Relaxed point defects in LiNb3O8 (P21/c)

Each is one defect in a periodic cell, named by the atoms that it adds and removes. Nearby atoms may have rearranged, and its site needn't be the most stable one. Unless it was free, the lattice is the bulk crystal's, which may come from another functional.

Cr in place of one Nb atom (CrLi8Nb23O64, charge +1), loosely relaxed in HSE06:
96
Lattice="7.4916 -5.0249 0.0025 7.4916 5.0249 0.0025 2.9267 0 14.6363" pbc="T T T"
O 2.452 -0.511 0.595
O 9.936 -0.508 0.605
O 6.144 -2.149 0.722
O 6.162 2.879 0.71
Nb 5.307 1.239 1.073
Nb 12.722 1.258 1.085
Li 8.923 -3.792 1.159
Li 8.93 1.233 1.185
O 14.539 0.358 1.44
O 7.05 0.325 1.451
O 3.579 2.111 1.465
O 11.04 2.145 1.484
O 8.577 -2.044 2.285
O 4.687 -0.383 2.274
O 12.189 -0.387 2.264
O 8.536 3.013 2.28
Nb 6.894 -1.321 2.424
Nb 6.877 3.782 2.404
Nb 10.554 -1.373 2.474
Nb 3.024 -1.273 2.453
O 5.857 -2.925 3.175
O 9.597 0.32 3.212
O 2.089 0.356 3.205
O 5.823 2.125 3.152
O 6.82 -0.398 4.126
O 10.537 2.838 4.139
O 10.613 -2.162 4.166
O 14.32 -0.403 4.186
Nb 5.813 1.195 4.819
Nb 9.688 1.217 4.821
Nb 9.612 -3.807 4.892
Nb 13.335 1.241 4.946
O 4.146 0.475 5.038
O 7.988 -2.862 5.098
O 11.632 0.505 5.096
O 7.984 2.051 5.08
O 8.879 -0.51 5.811
O 5.777 -2.125 5.863
O 5.686 2.748 5.923
O 9.122 4.63 5.859
Li 11.38 -1.366 6.175
Li 3.766 -1.267 6.155
Cr 7.419 -1.221 6.23
Nb 7.431 3.73 6.251
O 6.581 0.147 6.599
O 14.024 0.33 6.638
O 10.268 -3.035 6.738
O 10.208 1.934 6.737
O 7.697 -1.915 7.625
O 7.686 3.012 7.922
O 3.893 -0.37 8.023
O 11.369 -0.377 8.029
Nb 10.493 -3.759 8.412
Nb 10.476 1.242 8.42
Li 14.114 1.226 8.501
Li 6.7 1.3 8.581
O 12.274 2.167 8.743
O 8.784 -4.635 8.776
O 12.277 -2.854 8.777
O 8.77 0.371 8.785
O 6.336 -0.526 9.534
O 9.892 -2.126 9.569
O 13.785 -0.496 9.606
O 9.937 2.9 9.594
Nb 4.627 -1.237 9.701
Nb 12.107 -1.226 9.735
Nb 8.281 3.84 9.793
Nb 8.272 -1.144 9.882
O 7.309 -2.854 10.442
O 3.602 0.4 10.465
O 11.066 0.408 10.474
O 7.328 2.166 10.504
O 12.042 -2.102 11.483
O 8.371 -0.337 11.506
O 15.817 -0.334 11.461
O 12.06 2.926 11.466
Nb 14.848 1.337 12.143
Nb 11.015 -3.726 12.209
Nb 11.017 1.316 12.213
Nb 7.355 1.393 12.21
O 9.338 -2.991 12.34
O 5.732 0.396 12.358
O 13.202 0.399 12.361
O 9.346 2.056 12.369
O 6.845 -2.114 13.143
O 14.33 -2.092 13.187
O 3.375 -0.322 13.188
O 10.846 -0.307 13.201
Nb 5.146 -1.233 13.545
Li 8.971 -1.221 13.479
Li 8.98 3.844 13.467
Nb 12.595 -1.214 13.573
O 11.741 -2.86 13.922
O 11.753 2.167 13.916
O 7.963 0.519 14.043
O 15.431 0.547 14.043

Cr in place of one Nb atom (CrLi8Nb23O64, atomic moments summing to 0.9 μB), loosely relaxed in HSE06:
96
Lattice="7.4916 -5.0249 0.0025 7.4916 5.0249 0.0025 2.9267 0 14.6363" pbc="T T T"
O 2.459 -0.507 0.582
O 9.94 -0.505 0.591
O 6.153 -2.168 0.702
O 6.161 2.87 0.727
Nb 5.278 1.237 1.114
Nb 12.751 1.24 1.084
Li 8.923 -3.813 1.19
Li 8.945 1.232 1.21
O 7.058 0.319 1.423
O 14.531 0.322 1.452
O 3.577 2.128 1.476
O 11.061 2.128 1.47
O 8.577 -2.049 2.275
O 4.699 -0.395 2.276
O 12.191 -0.395 2.277
O 8.563 3.009 2.283
Nb 6.895 -1.303 2.409
Nb 6.878 3.724 2.432
Nb 3.043 -1.343 2.521
Nb 10.536 -1.331 2.491
O 5.861 -2.93 3.165
O 9.6 0.339 3.181
O 2.088 0.357 3.203
O 5.873 2.09 3.171
O 6.832 -0.419 4.105
O 10.615 -2.149 4.169
O 14.319 -0.389 4.186
O 10.594 2.85 4.157
Nb 9.631 -3.804 4.863
Nb 9.611 1.085 4.91
Nb 5.834 1.154 4.931
Nb 13.308 1.24 4.926
O 8.013 2.137 5.045
O 7.992 -2.836 5.105
O 4.122 0.494 5.051
O 11.621 0.502 5.091
O 8.95 -0.414 5.817
O 5.725 -2.126 5.875
O 5.676 2.788 5.912
O 9.121 4.665 5.872
Li 3.768 -1.274 6.125
Cr 7.379 -1.342 6.218
Li 11.356 -1.35 6.161
Nb 7.438 3.75 6.231
O 6.587 0.224 6.538
O 14.018 0.352 6.623
O 10.259 -3.018 6.747
O 10.227 1.98 6.747
O 7.671 -1.93 7.653
O 7.682 3.026 7.91
O 3.88 -0.37 8.023
O 11.368 -0.368 8.025
Nb 10.482 -3.758 8.406
Li 6.707 1.258 8.444
Nb 10.477 1.256 8.409
Li 14.111 1.222 8.493
O 12.277 2.168 8.747
O 8.776 -4.632 8.778
O 12.27 -2.853 8.771
O 8.771 0.38 8.786
O 6.326 -0.518 9.536
O 9.886 -2.118 9.563
O 13.775 -0.494 9.601
O 9.933 2.904 9.592
Nb 4.621 -1.231 9.699
Nb 12.098 -1.228 9.728
Nb 8.268 3.83 9.783
Nb 8.262 -1.137 9.87
O 7.313 -2.849 10.45
O 3.6 0.402 10.468
O 11.066 0.408 10.476
O 7.332 2.164 10.51
O 15.81 -0.334 11.447
O 12.039 -2.103 11.477
O 8.363 -0.337 11.5
O 12.054 2.923 11.455
Nb 11.018 -3.731 12.214
Nb 11.022 1.319 12.216
Nb 14.852 1.337 12.151
Nb 7.359 1.388 12.22
O 9.343 -2.991 12.338
O 5.731 0.4 12.361
O 13.201 0.401 12.357
O 9.35 2.057 12.371
O 6.851 -2.115 13.141
O 14.326 -2.087 13.177
O 3.371 -0.325 13.187
O 10.843 -0.313 13.192
Li 8.959 -1.214 13.493
Li 8.985 3.833 13.495
Nb 5.151 -1.227 13.563
Nb 12.592 -1.216 13.568
O 11.743 -2.863 13.923
O 11.757 2.162 13.916
O 15.44 0.533 14.033
O 7.958 0.538 14.056

Cr in place of one Nb atom (CrLi8Nb23O64, charge -1, atomic moments summing to 1.8 μB), loosely relaxed in HSE06:
96
Lattice="7.4916 -5.0249 0.0025 7.4916 5.0249 0.0025 2.9267 0 14.6363" pbc="T T T"
O 2.451 -0.507 0.591
O 9.969 -0.538 0.585
O 6.177 -2.158 0.719
O 6.163 2.858 0.714
Nb 5.272 1.23 1.072
Nb 12.751 1.248 1.088
Li 8.94 -3.805 1.179
Li 8.959 1.208 1.176
O 14.551 0.329 1.446
O 7.06 0.325 1.467
O 3.583 2.112 1.472
O 11.073 2.135 1.469
O 8.564 -2.041 2.29
O 4.714 -0.396 2.28
O 12.21 -0.399 2.272
O 8.565 2.995 2.278
Nb 6.888 -1.307 2.417
Nb 6.893 3.739 2.413
Nb 3.039 -1.32 2.52
Nb 10.542 -1.316 2.457
O 5.868 -2.931 3.17
O 2.1 0.35 3.207
O 9.621 0.339 3.181
O 5.871 2.094 3.16
O 10.61 -2.161 4.138
O 10.592 2.847 4.144
O 6.842 -0.443 4.204
O 14.331 -0.411 4.171
Nb 9.618 -3.781 4.874
Nb 9.643 1.082 4.92
Nb 5.806 1.218 4.904
Nb 13.322 1.238 4.952
O 7.982 -2.899 5.092
O 4.149 0.473 5.052
O 11.634 0.484 5.087
O 8.013 2.106 5.065
O 9.01 -0.434 5.816
O 5.695 -2.166 5.898
O 5.662 2.817 5.899
O 9.138 4.651 5.871
Li 3.762 -1.285 6.138
Cr 7.298 -1.178 6.053
Li 11.294 -1.321 6.167
Nb 7.468 3.74 6.228
O 6.571 0.291 6.597
O 14.032 0.334 6.616
O 10.275 -3.022 6.722
O 10.246 1.99 6.737
O 7.656 -1.862 7.811
O 7.683 3.027 7.904
O 3.883 -0.355 8.018
O 11.38 -0.346 8.019
Nb 10.487 -3.763 8.396
Nb 10.511 1.286 8.421
Li 14.136 1.323 8.405
Li 6.665 1.287 8.467
O 8.777 -4.622 8.77
O 12.276 -2.843 8.754
O 8.804 0.444 8.798
O 12.28 2.207 8.763
Nb 8.205 -1.25 9.5
O 9.926 -2.109 9.55
O 13.772 -0.474 9.58
O 6.247 -0.423 9.594
O 9.924 2.934 9.594
Nb 12.101 -1.222 9.722
Nb 4.601 -1.201 9.754
Nb 8.252 3.849 9.799
O 7.311 -2.841 10.462
O 3.568 0.429 10.471
O 11.095 0.425 10.465
O 7.311 2.194 10.498
O 8.273 -0.341 11.366
O 12.054 -2.092 11.478
O 15.808 -0.317 11.453
O 12.059 2.928 11.487
Nb 7.431 1.182 12.077
Nb 14.865 1.384 12.149
Nb 11.026 -3.72 12.245
Nb 11.023 1.271 12.241
O 9.343 -2.982 12.361
O 5.688 0.4 12.369
O 13.226 0.402 12.367
O 9.352 2.028 12.355
O 6.845 -2.098 13.165
O 14.352 -2.146 13.17
O 3.344 -0.33 13.191
O 10.867 -0.335 13.183
Li 9.008 -1.224 13.437
Li 8.913 3.78 13.434
Nb 12.728 -1.273 13.525
Nb 5.127 -1.227 13.563
O 11.744 -2.863 13.921
O 11.754 2.157 13.936
O 7.974 0.505 14.033
O 15.445 0.535 14.051

Cr in place of one Nb atom (CrLi8Nb23O64, charge -2, atomic moments summing to 2.7 μB), loosely relaxed in HSE06:
96
Lattice="7.4916 -5.0249 0.0025 7.4916 5.0249 0.0025 2.9267 0 14.6363" pbc="T T T"
O 2.454 -0.502 0.574
O 9.973 -0.528 0.578
O 6.183 -2.171 0.698
O 6.17 2.864 0.706
Nb 12.797 1.227 1.094
Nb 5.266 1.258 1.101
Li 8.934 -3.817 1.201
Li 8.962 1.207 1.189
O 7.07 0.317 1.436
O 14.544 0.299 1.445
O 3.578 2.121 1.468
O 11.09 2.119 1.463
O 8.564 -2.046 2.268
O 4.724 -0.402 2.263
O 12.209 -0.406 2.282
O 8.586 2.982 2.272
Nb 6.892 -1.293 2.411
Nb 3.06 -1.352 2.506
Nb 10.532 -1.294 2.477
Nb 6.893 3.688 2.46
O 5.871 -2.931 3.148
O 5.9 2.081 3.145
O 2.099 0.338 3.181
O 9.608 0.339 3.169
O 10.595 -2.161 4.136
O 10.632 2.872 4.146
O 6.86 -0.456 4.18
O 14.352 -0.409 4.166
Nb 9.632 -3.816 4.848
Nb 9.634 1.096 4.933
Nb 13.299 1.262 4.944
Nb 5.832 1.18 5.018
O 8.017 2.152 5.044
O 7.988 -2.933 5.071
O 4.124 0.484 5.056
O 11.621 0.481 5.072
O 5.612 -2.19 5.888
O 9.082 -0.368 5.858
O 5.64 2.874 5.868
O 9.136 4.648 5.878
Cr 7.337 -1.268 6.005
Li 3.765 -1.268 6.122
Li 11.295 -1.307 6.148
Nb 7.447 3.755 6.219
O 6.526 0.373 6.583
O 14.025 0.351 6.614
O 10.263 -3.013 6.731
O 10.247 2.022 6.751
O 7.667 -1.914 7.842
O 7.668 3.038 7.906
O 3.872 -0.353 8.029
O 11.381 -0.341 8.02
Nb 10.471 -3.756 8.394
Li 6.659 1.267 8.401
Nb 10.501 1.288 8.417
Li 14.114 1.298 8.402
O 8.774 -4.624 8.778
O 12.276 -2.842 8.753
O 8.804 0.437 8.804
O 12.279 2.202 8.773
Nb 8.196 -1.271 9.483
O 9.938 -2.109 9.561
O 13.763 -0.47 9.585
O 6.249 -0.428 9.593
O 9.922 2.932 9.597
Nb 4.598 -1.197 9.744
Nb 12.093 -1.227 9.72
Nb 8.24 3.834 9.795
O 7.317 -2.837 10.484
O 3.571 0.43 10.48
O 11.09 0.424 10.47
O 7.317 2.198 10.514
O 8.269 -0.333 11.389
O 15.805 -0.314 11.445
O 12.054 -2.09 11.479
O 12.053 2.932 11.484
Nb 7.439 1.172 12.098
Nb 11.031 -3.718 12.247
Nb 11.026 1.274 12.241
Nb 14.869 1.375 12.166
O 9.348 -2.975 12.366
O 5.683 0.402 12.373
O 13.221 0.408 12.37
O 9.358 2.038 12.361
O 6.842 -2.098 13.166
O 14.353 -2.126 13.175
O 3.339 -0.327 13.191
O 10.862 -0.333 13.18
Li 8.9 3.773 13.446
Nb 12.729 -1.273 13.527
Li 9.015 -1.216 13.473
Nb 5.124 -1.225 13.557
O 11.744 -2.864 13.925
O 11.755 2.156 13.935
O 7.971 0.524 14.043
O 15.453 0.529 14.043

Cr in place of one Nb atom (CrLi8Nb23O64, charge -3, atomic moments summing to 1.8 μB), loosely relaxed in HSE06:
96
Lattice="7.4916 -5.0249 0.0025 7.4916 5.0249 0.0025 2.9267 0 14.6363" pbc="T T T"
O 2.456 -0.512 0.592
O 9.96 -0.533 0.594
O 6.178 -2.165 0.709
O 6.166 2.869 0.715
Nb 12.782 1.233 1.098
Nb 5.263 1.26 1.117
Li 8.94 -3.825 1.198
Li 8.951 1.216 1.183
O 7.078 0.322 1.456
O 14.542 0.309 1.456
O 3.576 2.118 1.485
O 11.086 2.121 1.484
O 8.555 -2.057 2.277
O 4.731 -0.403 2.285
O 12.207 -0.402 2.291
O 8.578 2.981 2.285
Nb 6.891 -1.291 2.413
Nb 3.05 -1.33 2.512
Nb 10.521 -1.277 2.465
Nb 6.891 3.697 2.455
O 5.867 -2.925 3.161
O 2.108 0.345 3.199
O 9.604 0.342 3.183
O 5.899 2.084 3.154
O 10.586 -2.154 4.13
O 10.621 2.871 4.148
O 6.863 -0.455 4.192
O 14.341 -0.4 4.162
Nb 9.636 -3.789 4.874
Nb 9.634 1.104 4.95
Nb 5.827 1.183 5.021
Nb 13.296 1.268 4.951
O 8.009 2.148 5.038
O 7.972 -2.927 5.074
O 4.13 0.474 5.055
O 11.624 0.478 5.07
O 5.603 -2.178 5.891
O 9.084 -0.374 5.864
O 5.625 2.878 5.858
O 9.131 4.649 5.866
Cr 7.331 -1.264 6.006
Li 3.763 -1.27 6.136
Li 11.296 -1.301 6.17
Nb 7.441 3.76 6.204
O 6.53 0.378 6.586
O 14.022 0.355 6.617
O 10.267 -3.015 6.716
O 10.251 2.017 6.742
O 7.658 -1.92 7.835
O 7.681 3.015 7.862
O 3.888 -0.358 8.026
O 11.387 -0.34 8.028
Nb 10.464 -3.769 8.408
Li 6.658 1.25 8.406
Nb 10.499 1.288 8.429
Li 14.115 1.295 8.412
O 8.798 -4.557 8.777
O 12.298 -2.826 8.76
O 8.797 0.432 8.795
O 12.29 2.194 8.768
Nb 8.192 -1.283 9.487
O 9.943 -2.093 9.56
O 13.766 -0.451 9.581
O 6.244 -0.433 9.595
O 9.941 2.909 9.572
Nb 4.59 -1.208 9.749
Nb 12.101 -1.228 9.732
Nb 8.222 3.799 9.755
O 7.299 -2.834 10.483
O 3.572 0.432 10.476
O 11.082 0.426 10.475
O 7.319 2.165 10.577
O 8.277 -0.367 11.396
O 12.057 -2.087 11.494
O 15.77 -0.282 11.483
O 12.05 2.931 11.494
Nb 7.445 1.138 12.115
Nb 14.906 1.304 12.128
Nb 11.025 -3.739 12.274
Nb 11.025 1.258 12.264
O 9.344 -2.969 12.389
O 5.665 0.394 12.393
O 13.18 0.405 12.395
O 9.355 2.029 12.378
O 6.838 -2.11 13.201
O 14.343 -2.134 13.209
O 3.328 -0.335 13.195
O 10.83 -0.343 13.201
Li 8.914 3.765 13.441
Nb 12.73 -1.27 13.519
Li 9.008 -1.244 13.484
Nb 5.171 -1.258 13.558
O 11.733 -2.865 13.934
O 11.728 2.158 13.954
O 7.979 0.506 14.081
O 15.441 0.522 14.066
